Relaxed structures from a DFT study of Zr in place of Hf at the 180° domain wall on (110) in polar orthorhombic (Pca21) Hf0.5Zr0.5O2

They can include metastable forms and reference structures, such as a clean host or a free molecule. Learned potentials proposed many of the starting structures, and made any amorphous part.

The defect with the wall at one place (Hf35O144Zr37), relaxed in r2SCAN+rVV10:
216
Lattice="10.1258 0 0 5.0629 7.2776 0 0.0004 -2.2373 32.5797" pbc="T T T"
O 2.263 2.007 0.038
O 7.326 2.006 0.038
Zr 7.714 3.933 0.721
Zr 12.777 3.933 0.722
Zr 2.462 0.145 0.833
Zr 7.525 0.145 0.833
O 4.627 2.893 1.024
O 9.69 2.893 1.024
O 6.353 5.621 1.016
O 11.416 5.621 1.016
O 8.895 5.658 1.11
O 13.957 5.658 1.11
O 3.796 0.575 2.452
O 8.859 0.575 2.452
O 7.033 3.267 2.522
O 12.096 3.267 2.522
O 1.254 0.601 2.633
O 6.317 0.601 2.633
Hf 5.077 6.088 2.745
Hf 10.14 6.088 2.745
Hf 5.105 2.309 2.898
Hf 10.168 2.309 2.898
O 4.471 4.248 3.398
O 9.534 4.248 3.398
O 6.961 5.746 3.757
O 12.024 5.745 3.757
Zr 2.561 0.45 4.328
Zr 7.624 0.45 4.328
Zr 7.637 3.965 4.451
Zr 12.7 3.965 4.451
O 3.841 2.117 4.624
O 8.904 2.117 4.624
O 6.358 2.244 4.716
O 11.421 2.244 4.716
O 9.473 6.647 4.655
O 14.536 6.647 4.655
O 1.868 -0.152 6.14
O 6.931 -0.152 6.14
O 3.839 4.303 6.126
O 8.902 4.303 6.126
O 6.354 4.419 6.235
O 11.417 4.419 6.235
Hf 5.09 2.585 6.377
Hf 10.153 2.585 6.378
Hf 5.09 6.096 6.505
Hf 10.153 6.097 6.505
O 4.413 0.766 6.996
O 9.477 0.766 6.996
O 6.929 2.267 7.423
O 11.993 2.266 7.423
Zr 7.621 4.234 7.963
Zr 12.683 4.234 7.963
Zr 2.558 0.476 8.085
Zr 7.621 0.476 8.085
O 8.896 5.913 8.226
O 13.959 5.913 8.226
O 4.401 3.145 8.305
O 9.464 3.145 8.305
O 6.347 6.036 8.34
O 11.41 6.037 8.34
O 3.827 0.803 9.759
O 8.89 0.803 9.759
O 6.919 3.645 9.779
O 11.981 3.645 9.777
O 1.283 0.93 9.867
O 6.346 0.93 9.868
Hf 5.086 6.372 10.008
Hf 10.149 6.372 10.008
Hf 5.084 2.605 10.14
Hf 10.146 2.605 10.141
O 4.404 4.56 10.624
O 9.468 4.561 10.625
O 6.928 6.062 11.05
O 11.991 6.063 11.051
Zr 2.551 0.741 11.599
Zr 7.614 0.741 11.599
Zr 7.613 4.262 11.715
Zr 12.675 4.261 11.713
O 4.401 -0.335 11.943
O 9.466 -0.334 11.943
O 3.829 2.423 11.858
O 8.892 2.423 11.859
O 6.347 2.535 11.972
O 11.409 2.534 11.971
O 1.854 0.141 13.431
O 6.917 0.143 13.432
O 8.888 4.593 13.384
O 13.949 4.597 13.379
O 6.34 4.725 13.465
O 11.401 4.727 13.463
Hf 5.091 2.885 13.637
Hf 10.156 2.883 13.642
Hf 5.074 -0.887 13.776
Hf 10.138 -0.889 13.776
O 4.427 1.084 14.291
O 9.49 1.082 14.291
O 12.041 2.58 14.643
O 6.972 2.58 14.653
Zr 7.616 4.529 15.201
Zr 12.672 4.531 15.198
Zr 2.52 0.757 15.35
Zr 7.584 0.756 15.351
O 3.779 -1.037 15.458
O 8.841 -1.037 15.458
O 4.501 3.541 15.552
O 9.575 3.532 15.563
O 1.228 -1.017 15.653
O 6.29 -1.018 15.652
O 6.328 1.171 16.987
O 11.386 1.183 16.983
O 3.806 1.219 17.081
O 8.875 1.232 17.081
O 7.157 3.894 17.061
O 12.207 3.886 17.058
Hf 4.961 -0.576 17.26
Hf 10.025 -0.569 17.257
Zr 5.157 2.908 17.375
Hf 10.227 2.908 17.384
O 4.802 4.836 18.013
O 9.867 4.83 18.013
O 7.971 -0.855 18.146
O 2.906 -0.857 18.152
Zr 2.515 1.069 18.831
Zr 7.581 1.072 18.829
Zr 7.769 4.559 18.944
Zr 12.828 4.563 18.942
O 5.604 0.031 19.133
O 10.666 0.034 19.131
O 3.873 2.76 19.131
O 8.943 2.758 19.122
O 6.404 2.796 19.224
O 11.461 2.797 19.215
O 3.196 0.403 20.63
O 8.26 0.403 20.628
O 6.434 4.991 20.561
O 11.498 4.989 20.56
O 8.978 5.015 20.741
O 14.039 5.016 20.739
Hf 5.154 3.224 20.853
Hf 10.216 3.223 20.852
Hf 5.127 -0.554 21.006
Hf 10.19 -0.555 21.006
O 5.759 1.383 21.509
O 10.824 1.384 21.506
O 3.269 2.881 21.865
O 8.331 2.881 21.861
Zr 7.669 4.864 22.435
Zr 12.733 4.863 22.435
Zr 2.595 1.1 22.56
Zr 7.658 1.1 22.559
O 1.328 -0.746 22.733
O 6.391 -0.747 22.732
O 3.875 -0.62 22.823
O 8.938 -0.62 22.822
O 5.822 3.782 22.763
O 10.884 3.781 22.763
O 6.396 1.437 24.238
O 11.459 1.437 24.238
O 8.363 4.259 24.246
O 13.427 4.26 24.247
O 3.879 1.554 24.34
O 8.941 1.554 24.339
Hf 5.141 -0.28 24.486
Hf 10.203 -0.28 24.486
Hf 5.143 3.229 24.614
Hf 10.206 3.229 24.613
O 5.813 5.178 25.105
O 10.876 5.178 25.104
O 3.293 -0.594 25.525
O 8.356 -0.594 25.525
Zr 2.613 1.366 26.073
Zr 7.676 1.366 26.073
Zr 7.675 4.884 26.188
Zr 12.739 4.884 26.188
O 6.398 3.045 26.336
O 11.461 3.045 26.336
O 5.825 0.288 26.419
O 10.887 0.288 26.419
O 3.883 3.158 26.442
O 8.946 3.158 26.441
O 3.311 0.765 27.906
O 8.374 0.765 27.906
O 6.403 5.217 27.857
O 11.466 5.217 27.857
O 8.95 5.348 27.939
O 14.013 5.348 27.939
Hf 5.136 3.506 28.116
Hf 10.199 3.506 28.116
Hf 5.152 -0.266 28.251
Hf 10.215 -0.265 28.251
O 5.8 1.704 28.766
O 10.863 1.704 28.766
O 8.313 3.202 29.118
O 13.376 3.202 29.118
Zr 7.679 5.152 29.674
Zr 12.742 5.152 29.674
Zr 2.644 1.381 29.825
Zr 7.707 1.381 29.824
O 1.388 -0.415 29.933
O 6.45 -0.415 29.933
O 5.724 4.153 30.038
O 10.787 4.153 30.038
O 3.938 -0.394 30.128
O 9.001 -0.394 30.128
O 3.906 1.806 31.457
O 8.969 1.806 31.457
O 8.157 4.512 31.532
O 13.22 4.512 31.532
O 6.417 1.853 31.556
O 11.48 1.853 31.556
Hf 5.269 0.05 31.731
Hf 10.331 0.05 31.731
Hf 5.067 3.53 31.858
Hf 10.13 3.53 31.857
O 0.371 -1.824 32.482
O 5.434 -1.824 32.482

The defect with the wall at one place (Hf35O144Zr37), relaxed in r2SCAN+rVV10:
216
Lattice="10.1258 0 0 5.0629 7.2776 0 0.0004 -2.2373 32.5797" pbc="T T T"
O 2.263 2.006 0.038
O 7.326 2.006 0.038
Zr 7.714 3.932 0.722
Zr 12.776 3.932 0.722
Zr 2.462 0.144 0.833
Zr 7.525 0.144 0.833
O 4.628 2.893 1.025
O 9.691 2.893 1.025
O 6.353 5.62 1.016
O 11.416 5.62 1.016
O 8.894 5.658 1.11
O 13.957 5.657 1.111
O 3.796 0.574 2.452
O 8.859 0.574 2.452
O 7.034 3.266 2.522
O 12.097 3.266 2.522
O 1.254 0.601 2.633
O 6.317 0.601 2.633
Hf 5.078 6.087 2.745
Hf 10.141 6.088 2.745
Hf 5.105 2.308 2.898
Hf 10.168 2.308 2.898
O 4.472 4.247 3.398
O 9.534 4.247 3.398
O 6.962 5.745 3.756
O 12.025 5.745 3.757
Zr 2.562 0.45 4.327
Zr 7.625 0.45 4.327
Zr 7.638 3.965 4.451
Zr 12.701 3.965 4.451
O 3.842 2.117 4.623
O 8.905 2.117 4.623
O 6.359 2.244 4.716
O 11.422 2.244 4.716
O 9.473 6.646 4.655
O 14.536 6.646 4.655
O 1.869 -0.153 6.14
O 6.932 -0.152 6.14
O 3.84 4.302 6.126
O 8.903 4.302 6.126
O 6.356 4.418 6.236
O 11.419 4.418 6.236
Hf 5.092 2.585 6.377
Hf 10.155 2.585 6.377
Hf 5.092 6.096 6.504
Hf 10.155 6.096 6.504
O 4.415 0.765 6.995
O 9.478 0.765 6.995
O 6.931 2.266 7.425
O 11.994 2.266 7.424
Zr 7.622 4.233 7.964
Zr 12.685 4.233 7.964
Zr 2.561 0.476 8.084
Zr 7.624 0.476 8.084
O 8.899 5.911 8.226
O 13.961 5.911 8.225
O 4.404 3.145 8.305
O 9.467 3.145 8.305
O 6.35 6.036 8.34
O 11.413 6.037 8.34
O 3.833 0.803 9.755
O 8.896 0.803 9.755
O 6.922 3.645 9.781
O 11.984 3.645 9.78
O 1.286 0.929 9.871
O 6.349 0.929 9.872
Hf 5.087 6.371 10.007
Hf 10.15 6.371 10.007
Hf 5.088 2.606 10.139
Hf 10.15 2.606 10.14
O 4.401 4.559 10.623
O 9.465 4.559 10.624
O 6.922 6.056 11.056
O 11.984 6.056 11.057
Zr 2.555 0.743 11.598
Zr 7.619 0.743 11.598
Zr 7.618 4.266 11.719
Zr 12.679 4.266 11.719
O 4.397 -0.345 11.938
O 9.462 -0.344 11.937
O 3.831 2.424 11.857
O 8.894 2.424 11.858
O 6.347 2.547 11.978
O 11.41 2.547 11.978
O 1.854 0.155 13.412
O 6.917 0.157 13.413
O 8.889 4.59 13.393
O 13.951 4.593 13.39
O 6.344 4.718 13.502
O 11.406 4.72 13.502
Hf 5.084 2.884 13.638
Hf 10.148 2.882 13.643
Hf 5.081 -0.883 13.774
Hf 10.144 -0.885 13.774
O 4.401 1.073 14.258
O 9.464 1.071 14.257
O 6.921 2.573 14.693
O 11.989 2.573 14.687
Zr 7.615 4.531 15.232
Zr 12.671 4.533 15.232
Zr 2.548 0.771 15.349
Zr 7.613 0.772 15.351
O 8.892 6.21 15.492
O 13.953 6.212 15.493
O 1.282 -0.954 15.606
O 6.345 -0.954 15.606
O 4.396 3.462 15.569
O 9.466 3.454 15.578
O 3.822 1.092 17.018
O 8.891 1.107 17.018
O 6.348 1.228 17.105
O 11.406 1.238 17.102
O 6.934 3.936 17.07
O 11.985 3.93 17.067
Hf 5.095 -0.608 17.28
Hf 10.157 -0.601 17.279
Zr 5.073 2.901 17.404
Hf 10.141 2.902 17.412
O 4.424 4.88 17.93
O 9.497 4.87 17.929
O 1.914 -0.909 18.284
O 6.979 -0.911 18.286
Zr 2.552 1.038 18.838
Zr 7.617 1.04 18.84
Zr 7.588 4.547 18.99
Zr 12.648 4.547 18.99
O 3.779 2.751 19.102
O 8.846 2.752 19.094
O 4.507 0.042 19.202
O 9.572 0.046 19.202
O 6.3 2.772 19.298
O 11.356 2.772 19.289
O 6.327 4.973 20.622
O 11.389 4.97 20.622
O 2.076 0.4 20.696
O 7.139 0.398 20.697
O 8.879 5.018 20.719
O 13.941 5.019 20.719
Hf 4.965 3.215 20.895
Hf 10.027 3.214 20.895
Hf 5.166 -0.583 21.021
Hf 10.228 -0.583 21.021
O 4.799 1.34 21.646
O 9.861 1.34 21.646
O 7.972 2.934 21.781
O 13.034 2.934 21.783
Zr 7.582 4.86 22.464
Zr 12.645 4.859 22.464
Zr 2.708 1.072 22.577
Zr 7.771 1.072 22.577
O 3.88 -0.73 22.759
O 8.943 -0.73 22.759
O 5.609 3.817 22.768
O 10.671 3.816 22.768
O 1.338 -0.692 22.854
O 6.401 -0.693 22.854
O 6.441 1.498 24.201
O 11.504 1.498 24.201
O 8.264 4.191 24.262
O 13.327 4.191 24.262
O 3.918 1.526 24.373
O 8.981 1.526 24.373
Hf 5.156 -0.266 24.49
Hf 10.219 -0.267 24.49
Hf 5.132 3.23 24.642
Hf 10.195 3.23 24.642
O 5.759 5.172 25.142
O 10.822 5.171 25.142
O 3.264 -0.603 25.494
O 8.327 -0.603 25.494
Zr 2.612 1.372 26.072
Zr 7.675 1.372 26.072
Zr 7.664 4.884 26.19
Zr 12.726 4.884 26.19
O 5.82 0.299 26.404
O 10.883 0.299 26.404
O 6.394 3.04 26.369
O 11.457 3.04 26.369
O 3.877 3.156 26.452
O 8.94 3.156 26.452
O 3.303 0.758 27.901
O 8.366 0.758 27.901
O 6.399 5.228 27.864
O 11.461 5.228 27.864
O 8.947 5.349 27.938
O 14.01 5.349 27.938
Hf 5.135 3.509 28.121
Hf 10.197 3.509 28.121
Hf 5.151 -0.264 28.251
Hf 10.214 -0.264 28.251
O 5.79 1.7 28.772
O 10.853 1.7 28.772
O 8.307 3.202 29.119
O 13.37 3.202 29.119
Zr 7.678 5.154 29.674
Zr 12.741 5.153 29.674
Zr 2.642 1.381 29.824
Zr 7.705 1.381 29.824
O 1.387 -0.415 29.935
O 6.45 -0.415 29.935
O 5.722 4.153 30.04
O 10.785 4.153 30.04
O 3.939 -0.393 30.124
O 9.002 -0.393 30.124
O 3.905 1.805 31.457
O 8.968 1.805 31.457
O 8.158 4.513 31.532
O 13.221 4.513 31.532
O 6.417 1.853 31.557
O 11.48 1.853 31.557
Hf 5.268 0.05 31.731
Hf 10.331 0.05 31.731
Hf 5.066 3.529 31.859
Hf 10.129 3.529 31.859
O 0.372 -1.824 32.483
O 5.435 -1.824 32.483
